Relaxed structures from a DFT study of SiHF3 adsorbed on Ir(111)

They can include metastable forms and reference structures, such as a clean host or a free molecule. Learned potentials proposed many of the starting structures, and made any amorphous part.

A slab (F3HIr96Si), relaxed in rev-vdW-DF2 with the first 64 atoms held:
101
Lattice="10.9144 0 0 -5.4572 9.4522 0 0 0 30" pbc="T T F"
Ir 1.364 0.788 6
Ir 4.093 0.788 6
Ir 6.822 0.788 6
Ir 9.55 0.788 6
Ir 0 3.151 6
Ir 2.729 3.151 6
Ir 5.457 3.151 6
Ir 8.186 3.151 6
Ir -1.364 5.514 6
Ir 1.364 5.514 6
Ir 4.093 5.514 6
Ir 6.822 5.514 6
Ir -2.729 7.877 6
Ir 0 7.877 6
Ir 2.729 7.877 6
Ir 5.457 7.877 6
Ir 0 0 8.228
Ir 2.729 0 8.228
Ir 5.457 0 8.228
Ir 8.186 0 8.228
Ir -1.364 2.363 8.228
Ir 1.364 2.363 8.228
Ir 4.093 2.363 8.228
Ir 6.822 2.363 8.228
Ir -2.729 4.726 8.228
Ir 0 4.726 8.228
Ir 2.729 4.726 8.228
Ir 5.457 4.726 8.228
Ir -4.093 7.089 8.228
Ir -1.364 7.089 8.228
Ir 1.364 7.089 8.228
Ir 4.093 7.089 8.228
Ir 0 1.575 10.456
Ir 2.729 1.575 10.456
Ir 5.457 1.575 10.456
Ir 8.186 1.575 10.456
Ir -1.364 3.938 10.456
Ir 1.364 3.938 10.456
Ir 4.093 3.938 10.456
Ir 6.822 3.938 10.456
Ir -2.729 6.301 10.456
Ir 0 6.301 10.456
Ir 2.729 6.301 10.456
Ir 5.457 6.301 10.456
Ir -4.093 8.665 10.456
Ir -1.364 8.665 10.456
Ir 1.364 8.665 10.456
Ir 4.093 8.665 10.456
Ir 1.364 0.788 12.684
Ir 4.093 0.788 12.684
Ir 6.822 0.788 12.684
Ir 9.55 0.788 12.684
Ir 0 3.151 12.684
Ir 2.729 3.151 12.684
Ir 5.457 3.151 12.684
Ir 8.186 3.151 12.684
Ir -1.364 5.514 12.684
Ir 1.364 5.514 12.684
Ir 4.093 5.514 12.684
Ir 6.822 5.514 12.684
Ir -2.729 7.877 12.684
Ir 0 7.877 12.684
Ir 2.729 7.877 12.684
Ir 5.457 7.877 12.684
Ir -1.36 2.361 14.902
Ir 1.368 2.361 14.902
Ir 4.097 2.361 14.904
Ir 6.826 2.361 14.903
Ir -2.724 4.724 14.902
Ir 0.004 4.724 14.902
Ir 2.732 4.724 14.902
Ir 5.462 4.724 14.902
Ir -4.089 7.087 14.902
Ir -1.36 7.086 14.902
Ir 1.368 7.087 14.902
Ir 4.097 7.087 14.903
Ir -5.453 9.45 14.903
Ir -2.724 9.449 14.902
Ir 0.004 9.449 14.903
Ir 2.733 9.45 14.903
Ir 0.013 1.568 17.085
Ir 2.74 1.567 17.084
Ir 5.472 1.567 17.084
Ir 8.199 1.568 17.085
Ir -1.351 3.931 17.085
Ir 1.377 3.931 17.085
Ir 4.106 3.932 17.084
Ir 6.835 3.931 17.085
Ir -2.716 6.294 17.085
Ir 0.013 6.294 17.085
Ir 2.742 6.294 17.085
Ir 5.47 6.294 17.085
Ir -4.08 8.657 17.085
Ir -1.351 8.656 17.084
Ir 1.377 8.657 17.085
Ir 4.106 8.657 17.085
F 2.822 1.611 20.469
F 5.398 1.608 20.467
F 4.112 3.841 20.465
Si 4.111 2.354 21.018
H 4.112 2.356 22.485

A slab (F3HIr96Si), relaxed in rev-vdW-DF2 with the first 64 atoms held:
101
Lattice="10.9144 0 0 -5.4572 9.4522 0 0 0 30" pbc="T T F"
Ir 1.364 0.788 6
Ir 4.093 0.788 6
Ir 6.822 0.788 6
Ir 9.55 0.788 6
Ir 0 3.151 6
Ir 2.729 3.151 6
Ir 5.457 3.151 6
Ir 8.186 3.151 6
Ir -1.364 5.514 6
Ir 1.364 5.514 6
Ir 4.093 5.514 6
Ir 6.822 5.514 6
Ir -2.729 7.877 6
Ir 0 7.877 6
Ir 2.729 7.877 6
Ir 5.457 7.877 6
Ir 0 0 8.228
Ir 2.729 0 8.228
Ir 5.457 0 8.228
Ir 8.186 0 8.228
Ir -1.364 2.363 8.228
Ir 1.364 2.363 8.228
Ir 4.093 2.363 8.228
Ir 6.822 2.363 8.228
Ir -2.729 4.726 8.228
Ir 0 4.726 8.228
Ir 2.729 4.726 8.228
Ir 5.457 4.726 8.228
Ir -4.093 7.089 8.228
Ir -1.364 7.089 8.228
Ir 1.364 7.089 8.228
Ir 4.093 7.089 8.228
Ir 0 1.575 10.456
Ir 2.729 1.575 10.456
Ir 5.457 1.575 10.456
Ir 8.186 1.575 10.456
Ir -1.364 3.938 10.456
Ir 1.364 3.938 10.456
Ir 4.093 3.938 10.456
Ir 6.822 3.938 10.456
Ir -2.729 6.301 10.456
Ir 0 6.301 10.456
Ir 2.729 6.301 10.456
Ir 5.457 6.301 10.456
Ir -4.093 8.665 10.456
Ir -1.364 8.665 10.456
Ir 1.364 8.665 10.456
Ir 4.093 8.665 10.456
Ir 1.364 0.788 12.684
Ir 4.093 0.788 12.684
Ir 6.822 0.788 12.684
Ir 9.55 0.788 12.684
Ir 0 3.151 12.684
Ir 2.729 3.151 12.684
Ir 5.457 3.151 12.684
Ir 8.186 3.151 12.684
Ir -1.364 5.514 12.684
Ir 1.364 5.514 12.684
Ir 4.093 5.514 12.684
Ir 6.822 5.514 12.684
Ir -2.729 7.877 12.684
Ir 0 7.877 12.684
Ir 2.729 7.877 12.684
Ir 5.457 7.877 12.684
Ir -1.36 2.36 14.904
Ir 1.369 2.361 14.902
Ir 4.097 2.361 14.902
Ir 6.825 2.361 14.902
Ir -2.725 4.724 14.902
Ir 0.004 4.724 14.902
Ir 2.733 4.724 14.902
Ir 5.461 4.724 14.902
Ir -4.089 7.087 14.902
Ir -1.36 7.087 14.903
Ir 1.368 7.087 14.902
Ir 4.097 7.086 14.902
Ir -5.454 9.45 14.903
Ir -2.725 9.45 14.903
Ir 0.004 9.45 14.903
Ir 2.733 9.45 14.903
Ir 0.014 1.569 17.084
Ir 2.742 1.568 17.084
Ir 5.47 1.568 17.084
Ir 8.197 1.569 17.084
Ir -1.351 3.932 17.085
Ir 1.377 3.931 17.084
Ir 4.106 3.931 17.085
Ir 6.834 3.931 17.084
Ir -2.716 6.294 17.085
Ir 0.013 6.294 17.085
Ir 2.741 6.294 17.085
Ir 5.47 6.294 17.085
Ir -4.079 8.656 17.085
Ir -1.352 8.657 17.085
Ir 1.376 8.656 17.084
Ir 4.106 8.656 17.087
H 4.088 8.69 20.184
F -0.08 1.394 20.412
F 8.263 1.398 20.409
Si 9.547 0.56 20.825
F 9.545 0.419 22.403

A slab (F3HIr96Si), relaxed in rev-vdW-DF2 with the first 64 atoms held:
101
Lattice="10.9144 0 0 -5.4572 9.4522 0 0 0 30" pbc="T T F"
Ir 1.364 0.788 6
Ir 4.093 0.788 6
Ir 6.822 0.788 6
Ir 9.55 0.788 6
Ir 0 3.151 6
Ir 2.729 3.151 6
Ir 5.457 3.151 6
Ir 8.186 3.151 6
Ir -1.364 5.514 6
Ir 1.364 5.514 6
Ir 4.093 5.514 6
Ir 6.822 5.514 6
Ir -2.729 7.877 6
Ir 0 7.877 6
Ir 2.729 7.877 6
Ir 5.457 7.877 6
Ir 0 0 8.228
Ir 2.729 0 8.228
Ir 5.457 0 8.228
Ir 8.186 0 8.228
Ir -1.364 2.363 8.228
Ir 1.364 2.363 8.228
Ir 4.093 2.363 8.228
Ir 6.822 2.363 8.228
Ir -2.729 4.726 8.228
Ir 0 4.726 8.228
Ir 2.729 4.726 8.228
Ir 5.457 4.726 8.228
Ir -4.093 7.089 8.228
Ir -1.364 7.089 8.228
Ir 1.364 7.089 8.228
Ir 4.093 7.089 8.228
Ir 0 1.575 10.456
Ir 2.729 1.575 10.456
Ir 5.457 1.575 10.456
Ir 8.186 1.575 10.456
Ir -1.364 3.938 10.456
Ir 1.364 3.938 10.456
Ir 4.093 3.938 10.456
Ir 6.822 3.938 10.456
Ir -2.729 6.301 10.456
Ir 0 6.301 10.456
Ir 2.729 6.301 10.456
Ir 5.457 6.301 10.456
Ir -4.093 8.665 10.456
Ir -1.364 8.665 10.456
Ir 1.364 8.665 10.456
Ir 4.093 8.665 10.456
Ir 1.364 0.788 12.684
Ir 4.093 0.788 12.684
Ir 6.822 0.788 12.684
Ir 9.55 0.788 12.684
Ir 0 3.151 12.684
Ir 2.729 3.151 12.684
Ir 5.457 3.151 12.684
Ir 8.186 3.151 12.684
Ir -1.364 5.514 12.684
Ir 1.364 5.514 12.684
Ir 4.093 5.514 12.684
Ir 6.822 5.514 12.684
Ir -2.729 7.877 12.684
Ir 0 7.877 12.684
Ir 2.729 7.877 12.684
Ir 5.457 7.877 12.684
Ir -1.361 2.361 14.903
Ir 1.368 2.361 14.903
Ir 4.097 2.361 14.902
Ir 6.825 2.361 14.903
Ir -2.725 4.724 14.903
Ir 0.004 4.724 14.903
Ir 2.732 4.723 14.902
Ir 5.461 4.724 14.903
Ir -4.089 7.087 14.903
Ir -1.361 7.087 14.903
Ir 1.368 7.087 14.903
Ir 4.097 7.087 14.904
Ir -5.453 9.45 14.903
Ir -2.725 9.45 14.902
Ir 0.003 9.45 14.903
Ir 2.732 9.45 14.902
Ir 0.012 1.569 17.085
Ir 2.741 1.568 17.085
Ir 5.469 1.568 17.085
Ir 8.198 1.569 17.085
Ir -1.352 3.931 17.085
Ir 1.376 3.931 17.085
Ir 4.105 3.931 17.085
Ir 6.834 3.931 17.085
Ir -2.716 6.295 17.085
Ir 0.012 6.294 17.085
Ir 2.739 6.294 17.085
Ir 5.471 6.294 17.085
Ir -4.08 8.658 17.085
Ir -1.352 8.657 17.085
Ir 1.376 8.658 17.085
Ir 4.105 8.659 17.085
F 2.85 6.292 20.464
F 5.423 6.405 20.455
F 4.039 8.578 20.456
Si 4.106 7.092 21.01
H 4.11 7.095 22.477

A slab (F3HIr96Si), relaxed in rev-vdW-DF2 with the first 64 atoms held:
101
Lattice="10.9144 0 0 -5.4572 9.4522 0 0 0 30" pbc="T T F"
Ir 1.364 0.788 6
Ir 4.093 0.788 6
Ir 6.822 0.788 6
Ir 9.55 0.788 6
Ir 0 3.151 6
Ir 2.729 3.151 6
Ir 5.457 3.151 6
Ir 8.186 3.151 6
Ir -1.364 5.514 6
Ir 1.364 5.514 6
Ir 4.093 5.514 6
Ir 6.822 5.514 6
Ir -2.729 7.877 6
Ir 0 7.877 6
Ir 2.729 7.877 6
Ir 5.457 7.877 6
Ir 0 0 8.228
Ir 2.729 0 8.228
Ir 5.457 0 8.228
Ir 8.186 0 8.228
Ir -1.364 2.363 8.228
Ir 1.364 2.363 8.228
Ir 4.093 2.363 8.228
Ir 6.822 2.363 8.228
Ir -2.729 4.726 8.228
Ir 0 4.726 8.228
Ir 2.729 4.726 8.228
Ir 5.457 4.726 8.228
Ir -4.093 7.089 8.228
Ir -1.364 7.089 8.228
Ir 1.364 7.089 8.228
Ir 4.093 7.089 8.228
Ir 0 1.575 10.456
Ir 2.729 1.575 10.456
Ir 5.457 1.575 10.456
Ir 8.186 1.575 10.456
Ir -1.364 3.938 10.456
Ir 1.364 3.938 10.456
Ir 4.093 3.938 10.456
Ir 6.822 3.938 10.456
Ir -2.729 6.301 10.456
Ir 0 6.301 10.456
Ir 2.729 6.301 10.456
Ir 5.457 6.301 10.456
Ir -4.093 8.665 10.456
Ir -1.364 8.665 10.456
Ir 1.364 8.665 10.456
Ir 4.093 8.665 10.456
Ir 1.364 0.788 12.684
Ir 4.093 0.788 12.684
Ir 6.822 0.788 12.684
Ir 9.55 0.788 12.684
Ir 0 3.151 12.684
Ir 2.729 3.151 12.684
Ir 5.457 3.151 12.684
Ir 8.186 3.151 12.684
Ir -1.364 5.514 12.684
Ir 1.364 5.514 12.684
Ir 4.093 5.514 12.684
Ir 6.822 5.514 12.684
Ir -2.729 7.877 12.684
Ir 0 7.877 12.684
Ir 2.729 7.877 12.684
Ir 5.457 7.877 12.684
Ir -1.361 2.361 14.902
Ir 1.368 2.361 14.903
Ir 4.097 2.361 14.903
Ir 6.825 2.36 14.902
Ir -2.725 4.723 14.902
Ir 0.004 4.724 14.903
Ir 2.733 4.724 14.903
Ir 5.461 4.724 14.902
Ir -4.089 7.087 14.904
Ir -1.36 7.087 14.903
Ir 1.368 7.087 14.903
Ir 4.097 7.087 14.902
Ir -5.454 9.45 14.902
Ir -2.725 9.45 14.903
Ir 2.732 9.45 14.902
Ir 0.004 9.45 14.902
Ir 0.013 1.568 17.085
Ir 2.741 1.568 17.085
Ir 5.47 1.568 17.085
Ir 8.199 1.568 17.085
Ir -1.351 3.931 17.085
Ir 1.377 3.931 17.085
Ir 4.105 3.931 17.085
Ir 6.834 3.93 17.084
Ir -2.714 6.293 17.085
Ir 0.013 6.294 17.085
Ir 2.741 6.294 17.085
Ir 5.468 6.293 17.087
Ir -4.08 8.659 17.085
Ir -1.351 8.658 17.084
Ir 1.377 8.657 17.085
Ir 4.105 8.658 17.084
H 5.498 6.302 20.191
F -2.904 6.288 20.412
F -4.208 8.504 20.413
Si 6.639 6.973 20.829
F 6.521 6.902 22.407

A slab (F3HIr96Si), relaxed in rev-vdW-DF2 with the first 64 atoms held:
101
Lattice="10.9144 0 0 -5.4572 9.4522 0 0 0 30" pbc="T T F"
Ir 1.364 0.788 6
Ir 4.093 0.788 6
Ir 6.822 0.788 6
Ir 9.55 0.788 6
Ir 0 3.151 6
Ir 2.729 3.151 6
Ir 5.457 3.151 6
Ir 8.186 3.151 6
Ir -1.364 5.514 6
Ir 1.364 5.514 6
Ir 4.093 5.514 6
Ir 6.822 5.514 6
Ir -2.729 7.877 6
Ir 0 7.877 6
Ir 2.729 7.877 6
Ir 5.457 7.877 6
Ir 0 0 8.228
Ir 2.729 0 8.228
Ir 5.457 0 8.228
Ir 8.186 0 8.228
Ir -1.364 2.363 8.228
Ir 1.364 2.363 8.228
Ir 4.093 2.363 8.228
Ir 6.822 2.363 8.228
Ir -2.729 4.726 8.228
Ir 0 4.726 8.228
Ir 2.729 4.726 8.228
Ir 5.457 4.726 8.228
Ir -4.093 7.089 8.228
Ir -1.364 7.089 8.228
Ir 1.364 7.089 8.228
Ir 4.093 7.089 8.228
Ir 0 1.575 10.456
Ir 2.729 1.575 10.456
Ir 5.457 1.575 10.456
Ir 8.186 1.575 10.456
Ir -1.364 3.938 10.456
Ir 1.364 3.938 10.456
Ir 4.093 3.938 10.456
Ir 6.822 3.938 10.456
Ir -2.729 6.301 10.456
Ir 0 6.301 10.456
Ir 2.729 6.301 10.456
Ir 5.457 6.301 10.456
Ir -4.093 8.665 10.456
Ir -1.364 8.665 10.456
Ir 1.364 8.665 10.456
Ir 4.093 8.665 10.456
Ir 1.364 0.788 12.684
Ir 4.093 0.788 12.684
Ir 6.822 0.788 12.684
Ir 9.55 0.788 12.684
Ir 0 3.151 12.684
Ir 2.729 3.151 12.684
Ir 5.457 3.151 12.684
Ir 8.186 3.151 12.684
Ir -1.364 5.514 12.684
Ir 1.364 5.514 12.684
Ir 4.093 5.514 12.684
Ir 6.822 5.514 12.684
Ir -2.729 7.877 12.684
Ir 0 7.877 12.684
Ir 2.729 7.877 12.684
Ir 5.457 7.877 12.684
Ir -1.36 2.361 14.902
Ir 1.368 2.361 14.902
Ir 4.097 2.361 14.902
Ir 6.826 2.361 14.902
Ir -2.724 4.724 14.902
Ir 0.004 4.723 14.902
Ir 2.733 4.724 14.902
Ir 5.461 4.724 14.903
Ir -4.089 7.087 14.903
Ir -1.36 7.087 14.903
Ir 1.368 7.087 14.903
Ir 4.097 7.087 14.903
Ir 0.004 9.45 14.904
Ir -5.453 9.45 14.902
Ir -2.725 9.45 14.902
Ir 2.733 9.45 14.902
Ir 0.013 1.568 17.085
Ir 2.741 1.569 17.085
Ir 5.47 1.57 17.084
Ir 8.199 1.569 17.084
Ir -1.352 3.931 17.085
Ir 1.377 3.931 17.085
Ir 4.106 3.931 17.085
Ir 6.834 3.931 17.085
Ir -2.716 6.294 17.085
Ir 0.013 6.293 17.085
Ir 2.741 6.294 17.085
Ir 5.47 6.294 17.085
Ir -4.08 8.657 17.085
Ir -1.353 8.656 17.085
Ir 1.379 8.656 17.084
Ir 4.106 8.657 17.085
F 1.35 8.739 20.445
F 5.533 1.526 20.453
F -1.226 8.755 20.477
Si 5.531 0.04 21.01
H 5.55 0.045 22.477
